Relaxed point defects in B7N7As3Ge3 (P-3)

Each is one defect in a periodic cell, named by the atoms that it adds and removes. Nearby atoms may have rearranged, and its site needn't be the most stable one. Unless it was free, the lattice is the bulk crystal's, which may come from another functional.

One N vacancy (As36B84Ge36N83), relaxed in r2SCAN:
239
Lattice="-9.9057 -5.7191 0 9.9057 -5.7191 0 0 0 30.6946" pbc="T T T"
B -2.072 -9.418 1.745
B -4.43 -8.601 1.746
N -1.6 -8.056 1.749
B -0.186 -7.783 1.746
B -2.544 -6.967 1.744
B 4.06 -6.967 1.746
N 0.286 -6.422 1.748
N 6.89 -6.422 1.748
B 8.305 -6.15 1.746
B 1.701 -6.15 1.744
N -2.072 -5.605 1.748
N 4.532 -5.606 1.748
B -0.657 -5.333 1.742
B 5.947 -5.333 1.743
N 2.173 -4.788 1.749
B -3.015 -4.516 1.746
B 3.588 -4.516 1.745
N -0.185 -3.971 1.748
N 6.418 -3.971 1.748
B 1.23 -3.7 1.746
N -2.544 -3.154 1.749
B -1.129 -2.882 1.744
B -3.487 -2.065 1.745
N -1.129 -10.507 1.754
B 0.286 -10.235 1.752
N 0.758 -8.873 1.758
B 2.173 -8.6 1.752
N 5.004 -8.057 1.754
N -3.959 -7.239 1.753
N 2.645 -7.24 1.753
N -6.317 -6.422 1.764
B -4.901 -6.15 1.751
N -8.676 -5.605 1.765
B -7.261 -5.333 1.756
N -4.431 -4.788 1.758
N -6.789 -3.971 1.764
B -5.373 -3.699 1.752
N 4.06 -3.154 1.753
N 1.702 -2.337 1.758
B 3.117 -2.066 1.752
N -0.657 -1.52 1.753
B 0.758 -1.249 1.752
B -1.122 -10.516 5.225
N 0.325 -10.247 5.233
N -2.064 -9.424 5.206
B 0.75 -8.87 5.233
N -4.435 -8.597 5.214
N 2.174 -8.644 5.236
B -1.607 -8.057 5.213
B 4.992 -8.06 5.224
N -0.186 -7.788 5.207
B 2.649 -7.25 5.234
B -3.971 -7.239 5.234
N -2.556 -6.965 5.207
N 4.056 -6.973 5.215
B -6.329 -6.409 5.248
B 0.286 -6.423 5.196
B 6.885 -6.425 5.2
N 1.704 -6.162 5.207
N 8.311 -6.151 5.215
N -4.94 -6.131 5.237
B -8.659 -5.604 5.248
B -2.072 -5.607 5.195
B 4.531 -5.602 5.2
N -0.658 -5.334 5.162
N 5.946 -5.334 5.17
B -4.424 -4.785 5.233
B 2.175 -4.794 5.212
N -3.019 -4.515 5.205
N 3.587 -4.506 5.205
B -6.797 -3.989 5.247
B -0.187 -3.972 5.194
B 6.421 -3.975 5.2
N -5.404 -3.728 5.232
N 1.232 -3.698 5.205
B -2.542 -3.15 5.211
B 4.062 -3.145 5.224
N -1.121 -2.874 5.205
B 1.7 -2.347 5.233
N -3.497 -2.072 5.206
N 3.106 -2.026 5.232
B -0.651 -1.512 5.233
N 0.793 -1.227 5.236
As -0.677 -9.166 8.894
As -3.972 -7.262 8.894
As 2.632 -7.255 8.894
As -7.276 -5.352 8.874
As -0.673 -5.353 8.901
As 5.931 -5.353 8.9
As -3.973 -3.442 8.894
As 2.632 -3.45 8.893
As -0.677 -1.54 8.894
Ge 1.528 -9.163 9.997
Ge -1.773 -7.259 10.011
Ge 4.831 -7.258 10.012
Ge -5.073 -5.352 9.997
Ge 1.529 -5.352 10.011
Ge 8.132 -5.353 10.012
Ge -1.774 -3.446 10.011
Ge 4.831 -3.446 10.012
Ge 1.528 -1.541 9.997
Ge 1.53 -9.168 12.476
Ge -1.774 -7.26 12.484
Ge 4.83 -7.259 12.486
Ge -5.078 -5.353 12.476
Ge 1.529 -5.352 12.484
Ge 8.133 -5.353 12.486
Ge -1.774 -3.446 12.483
Ge 4.831 -3.446 12.486
Ge 1.53 -1.537 12.476
As -0.669 -9.165 13.588
As -3.975 -7.256 13.588
As 2.627 -7.261 13.588
As -7.276 -5.353 13.587
As -0.673 -5.353 13.588
As 5.931 -5.353 13.593
As -3.976 -3.449 13.588
As 2.627 -3.444 13.588
As -0.67 -1.541 13.588
As 1.529 -9.165 17.016
As -1.773 -7.259 17.016
As 4.831 -7.259 17.016
As -5.075 -5.351 17.016
As 1.53 -5.351 17.016
As 8.134 -5.352 17.016
As -1.774 -3.445 17.016
As 4.83 -3.445 17.016
As 1.529 -1.54 17.016
Ge -0.672 -9.165 18.125
Ge -3.974 -7.258 18.124
Ge 2.63 -7.258 18.124
Ge -7.276 -5.352 18.123
Ge -0.672 -5.352 18.123
Ge 5.932 -5.352 18.122
Ge -3.974 -3.446 18.125
Ge 2.63 -3.445 18.125
Ge -0.672 -1.539 18.124
Ge -0.672 -9.164 20.593
Ge -3.974 -7.258 20.591
Ge 2.63 -7.258 20.591
Ge -7.276 -5.352 20.59
Ge -0.672 -5.352 20.59
Ge 5.932 -5.352 20.589
Ge -3.974 -3.445 20.593
Ge 2.63 -3.445 20.593
Ge -0.672 -1.539 20.591
As 1.53 -9.165 21.702
As -1.773 -7.257 21.702
As 4.831 -7.256 21.701
As -5.076 -5.353 21.702
As 1.528 -5.353 21.702
As 8.132 -5.353 21.702
As -1.771 -3.446 21.702
As 4.833 -3.446 21.701
As 1.529 -1.538 21.702
N -1.126 -10.506 25.532
B 0.288 -10.234 25.523
B -2.07 -9.417 25.523
N 0.76 -8.872 25.533
B -4.429 -8.6 25.513
B 2.175 -8.6 25.513
N -1.598 -8.056 25.533
N 5.005 -8.056 25.533
B -0.183 -7.783 25.524
N -3.957 -7.238 25.512
N 2.647 -7.238 25.512
B -2.541 -6.966 25.513
B 4.062 -6.966 25.513
N -6.315 -6.421 25.518
N 0.288 -6.421 25.518
N 6.892 -6.421 25.518
B -4.9 -6.149 25.513
B 1.704 -6.149 25.513
B 8.307 -6.149 25.513
N -8.674 -5.604 25.518
N -2.07 -5.604 25.517
N 4.534 -5.604 25.517
B -7.259 -5.332 25.512
B -0.655 -5.332 25.512
B 5.949 -5.332 25.512
N -4.428 -4.787 25.532
N 2.176 -4.787 25.532
B -3.013 -4.515 25.523
B 3.59 -4.515 25.523
N -6.787 -3.97 25.518
N -0.183 -3.97 25.517
N 6.421 -3.97 25.517
B -5.372 -3.698 25.524
B 1.232 -3.698 25.523
N -2.542 -3.153 25.533
N 4.062 -3.153 25.533
B -1.127 -2.881 25.513
N 1.704 -2.337 25.533
B -3.485 -2.064 25.524
B 3.118 -2.064 25.524
N -0.655 -1.519 25.512
B 0.76 -1.247 25.513
B -1.127 -10.506 28.981
N 0.288 -10.234 28.989
N -2.071 -9.417 28.987
B 0.759 -8.872 28.981
N -4.429 -8.6 28.987
N 2.175 -8.6 28.988
B -1.599 -8.055 28.98
B 5.005 -8.055 28.981
N -0.184 -7.783 28.987
B -3.958 -7.238 28.981
B 2.646 -7.238 28.981
N -2.543 -6.966 28.986
N 4.061 -6.965 28.987
B -6.316 -6.421 28.983
B 0.288 -6.421 28.98
B 6.892 -6.421 28.98
N -4.901 -6.149 28.988
N 1.703 -6.149 28.986
N 8.307 -6.149 28.987
B -8.675 -5.604 28.983
B -2.071 -5.604 28.98
B 4.533 -5.604 28.98
N -7.26 -5.331 28.99
N -0.656 -5.331 28.986
N 5.948 -5.331 28.986
B -4.429 -4.787 28.982
B 2.175 -4.787 28.98
N -3.014 -4.514 28.987
N 3.59 -4.514 28.987
B -6.788 -3.97 28.983
B -0.184 -3.97 28.98
B 6.42 -3.97 28.98
N -5.373 -3.697 28.989
N 1.231 -3.697 28.987
B -2.543 -3.153 28.98
B 4.061 -3.153 28.981
N -1.127 -2.88 28.986
B 1.703 -2.336 28.981
N -3.486 -2.063 28.987
N 3.118 -2.063 28.988
B -0.656 -1.519 28.981
N 0.759 -1.246 28.988
